Relaxed point defects in Ca3In2O6 (Pmc21)

Each is one defect in a periodic cell, named by the atoms that it adds and removes. Nearby atoms may have rearranged, and its site needn't be the most stable one. Unless it was free, the lattice is the bulk crystal's, which may come from another functional.

V in place of one In atom (Ca36In23O72V, charge +2), relaxed in r2SCAN:
132
Lattice="9.6607 0 0 0 10.9157 0 0 0 16.5935" pbc="T T T"
Ca 0.001 1.211 0.033
Ca 3.219 1.221 0.048
Ca 6.443 1.222 0.049
O 1.576 2.763 0.933
O 4.83 2.751 0.911
O 8.085 2.763 0.934
O 0 8.17 0.973
O 3.227 8.166 0.983
O 6.435 8.166 0.983
In 0.001 4.252 1.369
In 3.222 4.195 1.488
In 6.44 4.194 1.489
In 1.61 9.558 1.574
In 4.831 9.593 1.56
In 8.052 9.558 1.574
O 4.831 5.593 1.948
O 1.605 5.591 2.001
O 8.057 5.591 2.001
O 0 0.043 2.39
O 3.209 0.059 2.371
O 6.452 0.059 2.371
Ca 3.266 6.905 3.121
Ca 6.395 6.905 3.122
Ca 1.627 1.684 3.155
Ca 4.83 1.747 3.214
Ca 8.035 1.685 3.155
Ca -0.001 6.851 3.207
O 3.178 3.295 3.507
O 6.483 3.294 3.507
O 4.83 8.673 3.526
O 0.001 3.389 3.612
O 1.614 8.622 3.564
O 8.046 8.623 3.565
In 0 9.85 4.542
In 3.219 9.845 4.545
In 6.441 9.845 4.546
O 4.831 5.848 4.721
O 1.284 5.57 4.876
O 8.375 5.57 4.876
O 4.83 0.331 5.039
O 1.617 0.367 5.029
O 8.044 0.366 5.029
V 0 4.258 5.109
In 3.239 4.44 5.286
In 6.423 4.44 5.287
O 4.831 3.125 6.141
O 1.329 3.289 6.076
O 8.33 3.289 6.076
O 0.001 8.723 6.292
O 3.206 8.681 6.276
O 6.455 8.681 6.276
Ca 0 1.368 6.575
Ca 3.239 1.391 6.57
Ca 6.424 1.391 6.57
Ca 4.83 7.161 6.632
Ca 1.581 7.153 6.662
Ca 8.08 7.154 6.662
O 3.193 5.511 7.249
O 6.467 5.514 7.253
O 0.002 5.828 7.79
O 1.617 0.403 7.969
O 4.832 0.388 7.959
O 8.046 0.403 7.968
Ca 4.83 4.155 8.241
Ca 1.583 4.188 8.263
Ca 8.078 4.188 8.262
Ca 0.001 9.694 8.334
Ca 3.22 9.689 8.301
Ca 6.442 9.688 8.301
O 1.653 8.133 9.117
O 4.83 8.075 9.08
O 8.009 8.133 9.115
O 3.215 2.747 9.22
O 6.446 2.747 9.22
O 0 2.764 9.279
In 4.83 1.355 9.842
In 0 6.73 9.752
In 1.612 1.358 9.856
In 8.049 1.358 9.856
In 3.216 6.787 9.88
In 6.444 6.786 9.877
O 1.669 5.342 10.234
O 7.99 5.341 10.233
O 4.829 5.371 10.173
O 0 10.876 10.627
O 3.221 10.879 10.628
O 6.439 10.879 10.628
Ca 0 4.049 11.488
Ca 3.22 4.037 11.491
Ca 6.44 4.037 11.491
Ca 1.604 9.268 11.451
Ca 4.831 9.302 11.466
Ca 8.057 9.268 11.451
O -0.001 7.678 11.684
O 1.611 2.273 11.842
O 4.83 2.268 11.828
O 8.047 2.273 11.842
O 3.234 7.734 11.772
O 6.428 7.733 11.769
In -0.001 1.079 12.859
In 3.218 1.081 12.859
In 6.441 1.081 12.859
O 1.611 5.131 13.1
O 4.831 5.126 13.096
O 8.05 5.131 13.099
O 1.608 10.576 13.327
O 4.83 10.585 13.335
O 8.052 10.576 13.327
In 3.221 6.546 13.51
In 6.442 6.547 13.507
In 0.001 6.558 13.471
O 1.607 7.708 14.472
O 4.833 7.706 14.482
O 8.057 7.708 14.472
O 0 2.206 14.606
O 3.22 2.202 14.608
O 6.441 2.201 14.609
Ca 0.001 9.498 14.884
Ca 3.22 9.508 14.87
Ca 6.444 9.508 14.87
Ca 1.615 3.746 14.954
Ca 4.831 3.743 14.985
Ca 8.047 3.746 14.953
O 3.21 5.132 16.016
O 6.452 5.131 16.018
O 0 5.161 15.977
O 1.613 10.511 16.286
O 4.831 10.524 16.273
O 8.049 10.511 16.286
Ca 1.617 6.739 16.585
Ca 4.831 6.723 16.573
Ca 8.045 6.739 16.584

V in place of one In atom (Ca36In23O72V, atomic moments summing to 1.8 μB), loosely relaxed in r2SCAN:
132
Lattice="9.6607 0 0 0 10.9157 0 0 0 16.5935" pbc="T T T"
Ca 0.002 1.194 0.006
Ca 3.218 1.196 0.004
Ca 6.442 1.191 0.023
Ca 1.611 6.702 -0.002
O 1.611 2.731 0.838
O 4.829 2.731 0.838
O 8.052 2.731 0.84
O 0.002 8.141 0.983
O 3.218 8.142 0.983
O 6.441 8.144 0.977
In 0.001 4.178 1.464
In 3.22 4.178 1.463
In 6.44 4.179 1.46
In 1.609 9.546 1.559
In 4.827 9.544 1.555
In 8.054 9.543 1.555
O 1.611 5.577 1.993
O 4.832 5.577 1.992
O 8.05 5.576 1.993
O 0.002 0.029 2.342
O 3.216 0.028 2.339
O 6.44 0.026 2.332
Ca 1.61 1.675 3.139
Ca 4.828 1.677 3.119
Ca 8.051 1.679 3.123
Ca 0 6.867 3.209
Ca 3.218 6.865 3.207
Ca 6.441 6.864 3.214
O 0.001 3.233 3.428
O 3.22 3.232 3.428
O 6.439 3.233 3.431
O 1.609 8.663 3.56
O 4.826 8.656 3.553
O 8.052 8.657 3.553
In 6.439 9.863 4.54
In 3.22 9.861 4.557
In 9.657 9.867 4.558
O 1.609 5.807 4.852
O 4.827 5.8 4.853
O 8.048 5.8 4.851
O 4.828 0.37 5.016
O 8.047 0.371 5.017
O 1.61 0.37 5.058
In 0.002 4.376 5.189
In 3.216 4.374 5.191
In 6.436 4.374 5.195
O 1.611 3.222 6.188
O 4.819 3.22 6.2
O 8.05 3.225 6.191
O 6.437 8.73 6.286
O 0.001 8.754 6.315
O 3.215 8.762 6.324
Ca 3.208 1.434 6.591
Ca 6.436 1.434 6.558
Ca 9.659 1.452 6.614
Ca 1.609 7.205 6.71
Ca 4.82 7.204 6.702
Ca 8.052 7.202 6.7
O 3.218 5.783 7.729
O 6.433 5.784 7.728
O 9.657 5.79 7.726
O 4.829 0.431 7.958
O 8.038 0.419 7.953
O 1.599 0.498 8.103
Ca 1.598 4.181 8.313
Ca 4.82 4.204 8.306
Ca 8.054 4.203 8.304
Ca 0.01 9.747 8.347
Ca 6.436 9.719 8.312
Ca 3.208 9.749 8.366
O 1.608 8.177 9.133
O 4.828 8.178 9.142
O 8.053 8.184 9.139
O 0.055 2.719 9.249
O 3.116 2.675 9.308
O 6.433 2.766 9.263
V 1.638 1.384 9.834
In 8.086 1.377 9.835
In 0.003 6.732 9.76
In 3.214 6.731 9.762
In 6.438 6.729 9.758
In 4.82 1.359 9.855
O 1.61 5.335 10.289
O 4.82 5.324 10.29
O 8.052 5.333 10.287
O 0.075 0.04 10.578
O 3.199 0.005 10.597
O 6.453 10.885 10.621
Ca 4.836 9.236 11.407
Ca 8.053 9.238 11.4
Ca 1.617 9.283 11.382
Ca 0.014 4.016 11.473
Ca 3.202 4.024 11.503
Ca 6.443 4.049 11.507
O 1.609 2.216 11.737
O 0.01 7.702 11.711
O 3.217 7.698 11.715
O 6.446 7.685 11.717
O 4.841 2.267 11.836
O 8.052 2.262 11.831
In 3.21 1.05 12.789
In 0.019 1.055 12.798
In 6.447 1.057 12.826
O 1.613 5.1 13.127
O 4.831 5.117 13.137
O 8.05 5.116 13.135
O 1.61 10.543 13.302
O 4.831 10.552 13.289
O 8.064 10.551 13.28
In 0.002 6.539 13.458
In 3.221 6.543 13.466
In 6.443 6.542 13.483
O 3.213 2.175 14.55
O 1.611 7.679 14.475
O 4.833 7.694 14.477
O 8.055 7.693 14.476
O 0.011 2.177 14.556
O 6.444 2.17 14.584
Ca 0.004 9.483 14.835
Ca 3.22 9.482 14.838
Ca 6.443 9.484 14.846
Ca 1.612 3.72 14.989
Ca 4.83 3.711 14.979
Ca 8.055 3.714 14.978
O 0.001 5.113 16.021
O 3.222 5.113 16.02
O 6.442 5.117 16.013
O 1.612 10.481 16.255
O 4.829 10.483 16.254
O 8.054 10.482 16.253
Ca 4.83 6.701 16.591
Ca 8.053 6.701 16.591

V in place of one In atom (Ca36In23O72V, charge +1, atomic moments summing to 0.9 μB), loosely relaxed in r2SCAN:
132
Lattice="9.6607 0 0 0 10.9157 0 0 0 16.5935" pbc="T T T"
Ca 0.003 1.212 0.045
Ca 3.223 1.18 0.04
Ca 6.444 1.179 0.041
Ca 1.604 6.677 0.021
Ca 4.832 6.69 0.004
Ca 8.061 6.678 0.02
O 4.834 2.722 0.855
O 1.546 2.784 0.881
O 8.124 2.791 0.885
O 0.002 8.12 0.981
O 3.205 8.096 1.009
O 6.46 8.096 1.01
V -0.001 4.209 1.461
In 3.204 4.16 1.472
In 6.457 4.162 1.472
In 1.61 9.54 1.559
In 4.832 9.529 1.559
In 8.056 9.541 1.559
O 1.442 5.445 1.956
O 8.222 5.446 1.956
O 4.831 5.563 2.001
O 0.004 0.033 2.333
O 3.221 0.032 2.331
O 6.446 0.034 2.329
Ca 1.603 1.704 3.098
Ca 4.834 1.686 3.134
Ca 8.066 1.703 3.102
O 0.002 3.367 3.205
Ca 0.004 6.866 3.203
Ca 3.234 6.876 3.231
Ca 6.431 6.876 3.227
O 3.217 3.241 3.434
O 6.454 3.241 3.434
O 1.614 8.654 3.542
O 4.834 8.651 3.54
O 8.05 8.652 3.541
In 0.002 9.872 4.531
In 3.22 9.874 4.532
In 6.447 9.874 4.534
O 1.619 5.809 4.794
O 4.837 5.819 4.834
O 8.054 5.809 4.792
O 1.608 0.386 4.99
O 4.834 0.37 5.007
O 8.059 0.386 4.991
In 0.006 4.386 5.126
In 3.233 4.39 5.2
In 6.44 4.391 5.201
O 1.586 3.237 6.13
O 8.085 3.236 6.13
O 4.836 3.229 6.179
O 0.005 8.748 6.278
O 3.223 8.747 6.275
O 6.446 8.746 6.276
Ca 3.224 1.438 6.546
Ca 6.445 1.439 6.55
Ca 0.004 1.435 6.571
Ca 1.615 7.207 6.674
Ca 4.834 7.211 6.694
Ca 8.055 7.207 6.674
O 0.005 5.804 7.7
O 3.22 5.786 7.69
O 6.45 5.785 7.687
O 1.618 0.438 7.954
O 4.834 0.442 7.952
O 8.053 0.438 7.954
Ca 1.609 4.216 8.28
Ca 4.834 4.216 8.295
Ca 8.06 4.216 8.279
Ca 0.004 9.723 8.31
Ca 3.227 9.728 8.309
Ca 6.443 9.729 8.308
O 1.621 8.182 9.118
O 4.835 8.176 9.132
O 8.048 8.182 9.118
O 0.003 2.777 9.261
O 3.222 2.783 9.271
O 6.446 2.782 9.267
In 0.004 6.74 9.724
In 1.615 1.383 9.845
In 4.834 1.377 9.847
In 8.05 1.382 9.845
In 3.22 6.74 9.751
In 6.449 6.74 9.75
O 1.61 5.344 10.283
O 8.057 5.344 10.282
O 4.834 5.351 10.28
O 0.002 10.906 10.625
O 3.225 10.898 10.626
O 6.44 10.897 10.625
Ca 4.834 9.236 11.415
Ca 1.619 9.265 11.391
Ca 8.046 9.265 11.391
Ca 0.003 4.044 11.5
Ca 3.224 4.052 11.489
Ca 6.442 4.053 11.489
O 0.002 7.717 11.674
O 3.212 7.687 11.727
O 6.455 7.686 11.728
O 1.613 2.265 11.847
O 4.832 2.268 11.847
O 8.05 2.266 11.846
In 0.001 1.053 12.833
In 3.223 1.062 12.835
In 6.44 1.062 12.835
O 1.589 5.12 13.174
O 4.833 5.115 13.151
O 8.075 5.12 13.175
O 1.615 10.547 13.308
O 8.049 10.548 13.308
O 4.832 10.554 13.31
In 0.002 6.589 13.407
In 3.22 6.541 13.484
In 6.446 6.542 13.486
O 1.595 7.668 14.51
O 4.833 7.687 14.492
O 8.073 7.669 14.51
O 0.002 2.166 14.595
O 3.22 2.167 14.608
O 6.445 2.165 14.61
Ca 3.22 9.484 14.841
Ca 6.446 9.485 14.839
Ca 0.003 9.49 14.869
Ca 1.616 3.684 15.003
Ca 4.833 3.708 14.993
Ca 8.05 3.684 15.005
O 3.206 5.105 16.049
O 6.458 5.106 16.049
O 0.004 4.901 16.321
O 1.617 10.482 16.27
O 4.834 10.466 16.271
O 8.05 10.482 16.27

Cu in place of one In atom (Ca36CuIn23O72, charge -2), loosely relaxed in r2SCAN:
132
Lattice="9.6607 0 0 0 10.9157 0 0 0 16.5935" pbc="T T T"
Ca 0 1.21 0.023
Ca 3.225 1.204 0.019
Ca 6.438 1.205 0.018
Ca 1.608 6.713 0.016
Ca 4.832 6.715 -0.001
Ca 8.055 6.714 0.016
O 1.624 2.756 0.78
O 4.831 2.755 0.797
O 8.038 2.758 0.776
O 0.001 8.25 0.751
O 3.224 8.167 0.925
O 6.439 8.169 0.923
In 3.219 4.189 1.447
In 6.443 4.187 1.448
In 0 4.18 1.463
In 1.606 9.542 1.537
In 4.831 9.544 1.544
In 8.057 9.54 1.537
O 1.611 5.577 1.976
O 4.833 5.576 1.964
O 8.051 5.578 1.975
O 0 0.025 2.31
O 3.223 0.025 2.315
O 6.439 0.024 2.314
Ca 1.6 1.692 3.134
Ca 4.83 1.66 3.114
Ca 8.061 1.688 3.134
Ca 3.222 6.841 3.24
O 9.658 3.194 3.339
Ca 6.455 6.83 3.25
O 3.236 3.213 3.372
O 6.428 3.209 3.372
Ca 0.011 6.609 3.493
O 1.599 8.641 3.507
O 4.832 8.647 3.534
O 8.062 8.636 3.508
In 0 9.836 4.519
In 3.209 9.841 4.531
In 6.451 9.838 4.529
O 4.852 5.763 4.837
O 1.784 5.886 4.838
O 7.932 5.852 4.847
O 1.605 0.34 4.992
O 4.83 0.332 4.989
O 8.054 0.336 4.991
Cu 0.031 4.195 5.03
In 3.182 4.34 5.159
In 6.498 4.328 5.163
O 1.735 3.161 6.237
O 4.821 3.201 6.171
O 7.887 3.133 6.265
O 0 8.689 6.252
O 3.221 8.738 6.296
O 6.443 8.731 6.292
Ca 9.648 1.585 6.499
Ca 3.215 1.422 6.552
Ca 6.423 1.409 6.555
Ca 8.051 7.148 6.678
Ca 1.614 7.155 6.682
Ca 4.829 7.169 6.656
O 3.231 5.839 7.78
O 6.429 5.841 7.78
O 0.001 5.9 7.85
O 1.602 0.43 7.958
O 4.826 0.419 7.986
O 8.051 0.424 7.961
Ca 1.591 4.246 8.239
Ca 8.065 4.246 8.24
Ca 4.831 4.22 8.27
Ca 3.214 9.719 8.32
Ca 6.443 9.714 8.318
Ca 9.659 9.728 8.26
O 1.615 8.231 9.194
O 4.829 8.214 9.183
O 8.044 8.234 9.198
O 3.22 2.789 9.295
O 6.437 2.793 9.304
O 9.656 2.793 9.258
In 1.6 1.389 9.831
In 8.052 1.386 9.833
In 3.218 6.746 9.777
In 6.44 6.747 9.777
In 9.658 6.762 9.804
In 4.831 1.385 9.853
O 1.617 5.338 10.306
O 4.828 5.338 10.299
O 8.039 5.338 10.307
O 3.216 10.908 10.646
O 6.439 10.905 10.648
O 9.66 10.909 10.646
Ca 1.605 9.243 11.42
Ca 4.829 9.239 11.419
Ca 8.053 9.242 11.422
Ca 3.215 4.053 11.485
Ca 6.442 4.051 11.485
Ca 9.658 4.056 11.488
O 3.219 7.691 11.749
O 1.604 2.263 11.838
O 8.054 2.263 11.839
O 0 7.688 11.767
O 6.438 7.69 11.75
O 4.826 2.263 11.851
In 9.658 1.04 12.829
In 3.215 1.053 12.826
In 6.445 1.052 12.822
O 1.611 5.11 13.144
O 4.832 5.115 13.14
O 8.052 5.111 13.145
O 1.613 10.548 13.316
O 8.046 10.547 13.317
O 4.829 10.551 13.311
In 0.002 6.528 13.526
In 3.222 6.533 13.505
In 6.442 6.534 13.508
O 1.622 7.691 14.493
O 4.831 7.701 14.486
O 8.044 7.69 14.493
O 0.001 2.178 14.574
O 3.223 2.18 14.575
O 6.437 2.178 14.573
Ca 0.001 9.446 14.935
Ca 3.218 9.484 14.862
Ca 6.445 9.481 14.862
Ca 1.611 3.712 14.988
Ca 4.831 3.716 14.98
Ca 8.05 3.71 14.988
O 0 5.145 15.974
O 3.224 5.143 15.979
O 6.44 5.144 15.977
O 4.832 10.5 16.247
O 1.625 10.526 16.25
O 8.036 10.526 16.25

Cu in place of one In atom (Ca36CuIn23O72, atomic moments summing to 1.8 μB), relaxed in r2SCAN:
132
Lattice="9.6607 0 0 0 10.9157 0 0 0 16.5935" pbc="T T T"
Ca 0 1.191 0.033
Ca 3.214 1.194 0.032
Ca 6.446 1.193 0.032
Ca 1.605 6.703 0.004
Ca 8.054 6.703 0.004
O 4.83 2.729 0.837
O 1.59 2.732 0.886
O 8.07 2.732 0.886
O 9.659 8.173 0.912
O 3.224 8.134 0.986
O 6.436 8.135 0.986
In -0.001 4.197 1.489
In 3.224 4.176 1.456
In 6.436 4.176 1.456
In 1.603 9.535 1.558
In 4.83 9.545 1.551
In 8.056 9.536 1.559
O 1.621 5.578 2
O 4.83 5.58 1.979
O 8.039 5.578 2.001
O 3.212 0.022 2.341
O 6.448 0.022 2.341
O 0 0.028 2.354
Ca 4.83 1.665 3.119
Ca 1.602 1.7 3.157
Ca 8.059 1.7 3.157
Ca 3.23 6.877 3.165
Ca 6.428 6.877 3.165
Ca -0.001 6.759 3.318
O 3.23 3.226 3.412
O 6.431 3.226 3.412
O 0.002 3.312 3.542
O 1.607 8.624 3.548
O 4.829 8.65 3.539
O 8.051 8.624 3.548
In 9.66 9.844 4.529
In 3.217 9.851 4.535
In 6.442 9.85 4.535
O 4.832 5.789 4.828
O 1.487 5.695 4.874
O 8.178 5.694 4.876
O 1.612 0.354 5.009
O 4.83 0.355 5.013
O 8.047 0.354 5.009
Cu 0.002 4.343 5.213
In 3.186 4.366 5.169
In 6.478 4.366 5.168
O 1.54 3.243 6.124
O 8.123 3.243 6.125
O 4.832 3.223 6.167
O 0.001 8.72 6.275
O 3.211 8.716 6.277
O 6.451 8.715 6.278
Ca 0.001 1.474 6.515
Ca 3.221 1.437 6.556
Ca 6.443 1.437 6.558
Ca 1.593 7.169 6.682
Ca 4.831 7.191 6.679
Ca 8.069 7.168 6.683
O 3.216 5.796 7.704
O 6.446 5.796 7.705
O 0.002 5.846 7.788
O 1.613 0.44 7.945
O 4.833 0.427 7.947
O 8.052 0.44 7.945
Ca 1.592 4.228 8.263
Ca 4.831 4.219 8.28
Ca 8.071 4.228 8.264
Ca 0.002 9.73 8.293
Ca 3.217 9.719 8.303
Ca 6.447 9.718 8.303
O 1.617 8.199 9.145
O 4.832 8.184 9.125
O 8.047 8.2 9.145
O 3.218 2.777 9.238
O 6.444 2.776 9.238
O 0.001 2.786 9.269
In 3.219 6.741 9.748
In 6.443 6.741 9.748
In 1.61 1.383 9.834
In 4.831 1.379 9.834
In 8.053 1.383 9.835
In 0.001 6.751 9.775
O 1.62 5.34 10.283
O 4.831 5.344 10.274
O 8.042 5.34 10.283
O 0 10.903 10.622
O 3.221 10.902 10.621
O 6.44 10.903 10.621
Ca 4.831 9.246 11.401
Ca 1.611 9.253 11.404
Ca 8.05 9.253 11.404
Ca 0 4.054 11.483
Ca 3.22 4.06 11.488
Ca 6.442 4.06 11.488
O 0.001 7.698 11.725
O 3.22 7.695 11.714
O 6.441 7.695 11.714
O 1.611 2.268 11.834
O 4.83 2.271 11.83
O 8.049 2.267 11.835
In 0 1.059 12.834
In 3.219 1.066 12.827
In 6.44 1.065 12.828
O 1.609 5.119 13.139
O 4.83 5.12 13.137
O 8.052 5.119 13.14
O 1.612 10.555 13.305
O 4.829 10.558 13.298
O 8.048 10.556 13.305
In 0.001 6.547 13.478
In 3.22 6.55 13.469
In 6.441 6.55 13.469
O 1.615 7.691 14.484
O 4.831 7.698 14.476
O 8.049 7.691 14.484
O -0.001 2.173 14.594
O 3.216 2.173 14.592
O 6.444 2.173 14.592
Ca 3.217 9.493 14.842
Ca 6.444 9.492 14.841
Ca 0.001 9.474 14.877
Ca 1.607 3.719 14.983
Ca 4.83 3.711 14.98
Ca 8.053 3.719 14.984
O 0 5.11 16.036
O 3.217 5.109 16.021
O 6.443 5.109 16.021
O 1.616 10.491 16.264
O 4.83 10.49 16.258
O 8.045 10.49 16.264
Ca 4.83 6.698 16.577

Cu in place of one In atom (Ca36CuIn23O72, charge -1, atomic moments summing to 1 μB), loosely relaxed in r2SCAN:
132
Lattice="9.6607 0 0 0 10.9157 0 0 0 16.5935" pbc="T T T"
Ca 0.002 1.243 0.042
Ca 3.21 1.205 0.038
Ca 6.452 1.205 0.04
O 4.831 2.728 0.853
O 1.554 2.767 0.873
O 8.111 2.772 0.875
O 0 8.143 0.946
O 3.216 8.118 0.986
O 6.444 8.118 0.986
In 3.175 4.17 1.464
In 6.485 4.171 1.464
In 1.605 9.53 1.55
Cu -0.001 4.109 1.574
In 4.831 9.526 1.555
In 8.055 9.529 1.55
O 1.498 5.473 1.931
O 8.155 5.479 1.934
O 4.829 5.562 1.99
O 3.224 0.003 2.336
O 6.438 0.004 2.337
O 0 10.912 2.342
Ca 1.59 1.7 3.108
Ca 4.83 1.669 3.114
Ca 8.073 1.702 3.11
Ca 0 6.76 3.146
Ca 3.215 6.844 3.195
Ca 6.449 6.843 3.194
O 3.228 3.221 3.434
O 6.433 3.221 3.433
O 1.613 8.623 3.536
O 4.829 8.625 3.546
O 8.046 8.623 3.536
O 0.003 3.125 3.605
In -0.001 9.833 4.511
In 3.218 9.85 4.525
In 6.441 9.848 4.525
O 1.623 5.799 4.832
O 4.831 5.794 4.845
O 8.04 5.798 4.833
O 1.615 0.346 5
O 8.045 0.346 4.999
O 4.831 0.354 5.005
In 0.002 4.377 5.228
In 3.219 4.365 5.189
In 6.443 4.365 5.188
O 1.64 3.224 6.227
O 4.832 3.218 6.19
O 8.023 3.224 6.226
O 0.001 8.746 6.291
O 3.218 8.745 6.292
O 6.444 8.745 6.293
Ca 0.001 1.433 6.487
Ca 3.22 1.427 6.548
Ca 6.444 1.427 6.548
Ca 1.61 7.202 6.68
Ca 4.831 7.206 6.682
Ca 8.053 7.201 6.68
O 0.002 5.785 7.693
O 3.224 5.804 7.717
O 6.44 5.804 7.716
O 1.609 0.44 7.955
O 4.833 0.43 7.966
O 8.057 0.44 7.955
Ca 1.614 4.213 8.309
Ca 4.831 4.214 8.296
Ca 8.05 4.213 8.308
Ca 0.002 9.735 8.316
Ca 3.216 9.726 8.322
Ca 6.45 9.727 8.323
O 1.601 8.187 9.146
O 4.833 8.19 9.122
O 8.063 8.187 9.146
O 0.002 2.786 9.298
O 3.225 2.776 9.283
O 6.439 2.776 9.282
In 3.222 6.742 9.747
In 6.441 6.742 9.748
In 0 6.742 9.781
In 1.607 1.375 9.852
In 4.832 1.377 9.856
In 8.057 1.375 9.852
O 4.831 5.347 10.281
O 1.611 5.352 10.274
O 8.051 5.351 10.274
O 0.001 10.879 10.626
O 3.216 10.891 10.628
O 6.447 10.89 10.628
Ca 1.598 9.221 11.448
Ca 8.066 9.22 11.448
Ca 4.832 9.26 11.408
Ca 0.001 4.074 11.519
Ca 3.218 4.064 11.514
Ca 6.444 4.064 11.514
O 3.234 7.699 11.699
O 6.428 7.7 11.698
O 1.609 2.261 11.842
O 8.052 2.261 11.842
O 0.002 7.64 11.787
O 4.83 2.264 11.853
In 0.001 1.069 12.844
In 3.216 1.069 12.846
In 6.445 1.071 12.845
O 1.676 5.095 13.084
O 4.831 5.124 13.14
O 7.985 5.094 13.084
O 1.608 10.566 13.313
O 4.832 10.563 13.308
O 8.053 10.567 13.313
In 3.222 6.559 13.466
In 6.441 6.558 13.465
In 0 6.472 13.602
O 1.665 7.739 14.469
O 4.833 7.702 14.48
O 7.998 7.74 14.468
O 0 2.198 14.588
O 3.212 2.184 14.602
O 6.449 2.183 14.603
Ca 0.001 9.472 14.876
Ca 3.22 9.489 14.862
Ca 6.443 9.489 14.864
Ca 4.831 3.723 14.988
Ca 1.596 3.753 14.997
Ca 8.066 3.753 14.997
O -0.001 5.397 15.522
O 3.223 5.109 16.026
O 6.439 5.109 16.025
O 1.612 10.5 16.268
O 4.831 10.496 16.274
O 8.051 10.501 16.269
Ca 1.583 6.669 16.576
Ca 4.831 6.687 16.586
Ca 8.077 6.669 16.576

Cu in place of one In atom (Ca36CuIn23O72, charge +2), loosely relaxed in r2SCAN:
132
Lattice="9.6607 0 0 0 10.9157 0 0 0 16.5935" pbc="T T T"
Ca 0.01 1.196 0.004
Ca 3.221 1.196 0.009
Ca 6.446 1.187 0.034
Ca 1.617 6.721 0.005
Ca 4.833 6.718 0.001
Ca 8.056 6.716 0.002
O 1.614 2.739 0.822
O 4.833 2.74 0.818
O 8.059 2.741 0.815
O 0.007 8.147 0.98
O 3.223 8.148 0.983
O 6.445 8.15 0.972
In 0.005 4.175 1.467
In 3.225 4.176 1.466
In 6.445 4.178 1.455
In 4.832 9.547 1.553
In 8.059 9.546 1.555
In 1.615 9.552 1.56
O 1.614 5.575 1.984
O 4.837 5.574 1.982
O 8.054 5.573 1.983
O 0.012 0.032 2.343
O 3.22 0.034 2.341
O 6.447 0.029 2.323
Ca 4.834 1.679 3.117
Ca 8.059 1.677 3.114
Ca 1.617 1.674 3.152
Ca 0.007 6.872 3.198
Ca 3.224 6.873 3.199
Ca 6.446 6.867 3.206
O 0.008 3.227 3.421
O 3.225 3.229 3.42
O 6.448 3.227 3.413
O 1.616 8.674 3.569
O 4.833 8.66 3.554
O 8.06 8.659 3.555
In 0.002 9.872 4.544
In 3.232 9.877 4.542
In 6.447 9.874 4.515
O 1.618 5.812 4.844
O 4.838 5.803 4.844
O 8.059 5.802 4.844
O 4.839 0.371 5.016
O 8.057 0.372 5.016
O 1.617 0.367 5.108
In 0.012 4.378 5.172
In 3.226 4.38 5.171
In 6.449 4.372 5.165
O 1.618 3.228 6.183
O 4.838 3.228 6.187
O 8.064 3.224 6.188
O 6.448 8.738 6.279
O 0.016 8.783 6.338
O 3.224 8.773 6.326
Ca 6.45 1.431 6.542
Ca 3.245 1.471 6.581
Ca 9.656 1.457 6.576
Ca 1.617 7.193 6.707
Ca 4.832 7.194 6.692
Ca 8.069 7.198 6.691
O 0.007 5.782 7.726
O 3.232 5.786 7.723
O 6.456 5.788 7.728
O 4.832 0.43 7.964
O 8.061 0.434 7.967
O 1.619 0.579 8.188
Ca 1.622 4.172 8.3
Ca 4.848 4.212 8.282
Ca 8.059 4.204 8.282
Ca 6.445 9.723 8.32
Ca 0.007 9.753 8.392
Ca 3.218 9.75 8.37
O 1.616 8.185 9.137
O 4.832 8.184 9.146
O 8.055 8.175 9.145
O 0.132 2.642 9.317
O 3.176 2.71 9.272
O 6.459 2.771 9.262
In 4.833 1.375 9.838
In 0.011 6.726 9.76
In 3.221 6.729 9.756
In 6.447 6.72 9.762
Cu 1.623 1.384 9.869
In 8.062 1.355 9.852
O 1.615 5.323 10.277
O 4.827 5.317 10.277
O 8.07 5.306 10.277
O 3.111 0.071 10.571
O 0.018 10.903 10.626
O 6.43 10.874 10.624
Ca 1.604 9.231 11.408
Ca 4.846 9.19 11.417
Ca 8.039 9.191 11.424
Ca 0.014 4.035 11.512
Ca 3.224 4.043 11.496
Ca 6.449 4.05 11.516
O 1.615 2.162 11.612
O 0.004 7.674 11.715
O 3.217 7.682 11.711
O 6.437 7.653 11.725
O 4.827 2.25 11.819
O 8.052 2.249 11.822
In 3.216 1.031 12.778
In 6.435 1.04 12.812
In 9.655 1.017 12.77
O 1.614 5.078 13.122
O 4.832 5.105 13.136
O 8.056 5.103 13.137
O 4.812 10.546 13.261
O 8.048 10.543 13.281
O 1.609 10.557 13.283
In 0.004 6.532 13.479
In 3.224 6.533 13.472
In 6.444 6.525 13.511
O 0.032 2.181 14.503
O 3.197 2.184 14.512
O 1.616 7.677 14.468
O 4.832 7.693 14.473
O 8.058 7.692 14.476
O 6.443 2.163 14.568
Ca 3.221 9.48 14.844
Ca 0.006 9.475 14.853
Ca 6.446 9.476 14.862
Ca 1.615 3.742 15.012
Ca 4.832 3.719 14.989
Ca 8.058 3.715 14.989
O 0.003 5.122 16.006
O 3.227 5.121 16.008
O 6.445 5.124 15.989
O 4.83 10.49 16.248
O 1.616 10.487 16.252
O 8.062 10.489 16.252
